Relaxed surfaces of Hf2Fe9Ge4Si2 (R-3m)

Miller indices refer to the conventional cell with roughly a = 5.0 Å, c = 30.5 Å. A slab's termination, or an adsorbate's site, needn't be the most stable one. Unless it was free, the lattice is the bulk crystal's, which may come from another functional.

A (0001) slab (9 Fe, 4 Ge, 2 Hf and 2 Si atoms, net moment 8.6 μB), relaxed in r2SCAN:
17
Lattice="5.0567 0 0 -2.5283 4.3792 0 0 0 23.7463" pbc="T T F"
Ge 0 0 7.324
Fe -1.248 2.199 8.002
Fe 1.248 2.199 8.002
Fe 0 4.36 8.002
Ge 2.528 1.46 9.929
Si 0 2.919 9.954
Hf 0 0 10.225
Fe 2.528 0 11.873
Fe -1.264 2.19 11.873
Fe 1.264 2.19 11.873
Hf 0 0 13.521
Si 2.528 1.46 13.793
Ge 0 2.919 13.818
Fe 2.528 0.019 15.744
Fe 1.281 2.18 15.744
Fe 3.776 2.18 15.744
Ge 0 0 16.422

A (01-12) slab (27 Fe, 12 Ge, 6 Hf and 6 Si atoms, net moment 27.2 μB), relaxed in r2SCAN with the first 17 atoms held:
51
Lattice="5.0567 0 0 0 10.6958 0 0 0 26.8978" pbc="T T F"
Ge 2.528 2.903 11.713
Fe 1.229 0.765 11.886
Fe 3.828 0.765 11.886
Fe 0 3.34 11.879
Si 0 9.354 12.026
Hf 2.528 5.508 12.452
Fe 0 7.11 12.907
Hf 2.528 8.711 13.361
Si 0 4.866 13.787
Fe 0 0.184 13.934
Fe 1.229 2.759 13.927
Fe 3.828 2.759 13.927
Ge 2.528 0.621 14.1
Ge 0 8.58 14.841
Fe 1.264 6.512 15.013
Fe 3.792 6.512 15.013
Ge 2.528 4.444 15.185
Ge 0 4.093 7.278
Fe 2.528 4.331 7.678
Fe 1.308 1.966 7.769
Fe 3.749 1.966 7.769
Si 2.528 10.51 7.847
Hf 0 6.665 8.432
Fe 2.528 8.256 8.595
Hf 0 9.957 9.096
Si 2.528 6.07 9.44
Fe 1.286 3.961 9.699
Fe 3.77 3.961 9.699
Fe 2.528 1.406 9.772
Ge 0 1.823 9.909
Ge 2.528 9.776 10.56
Fe 1.271 7.701 10.813
Fe 3.786 7.701 10.813
Ge 0 5.621 11.01
Ge 0 1.704 15.896
Fe 2.528 2.141 16.096
Fe 1.299 10.263 16.136
Fe 3.757 10.263 16.136
Si 2.528 8.147 16.298
Hf 0 4.333 16.653
Fe 2.528 5.866 17.079
Hf 0 7.559 17.613
Fe 1.276 1.486 18.071
Fe 3.78 1.486 18.071
Si 2.528 3.552 18.191
Fe 2.528 9.73 18.197
Ge 0 10.141 18.48
Fe 1.181 5.399 19.001
Fe 3.876 5.399 19.001
Ge 2.528 7.433 19.079
Ge 0 3.248 19.365
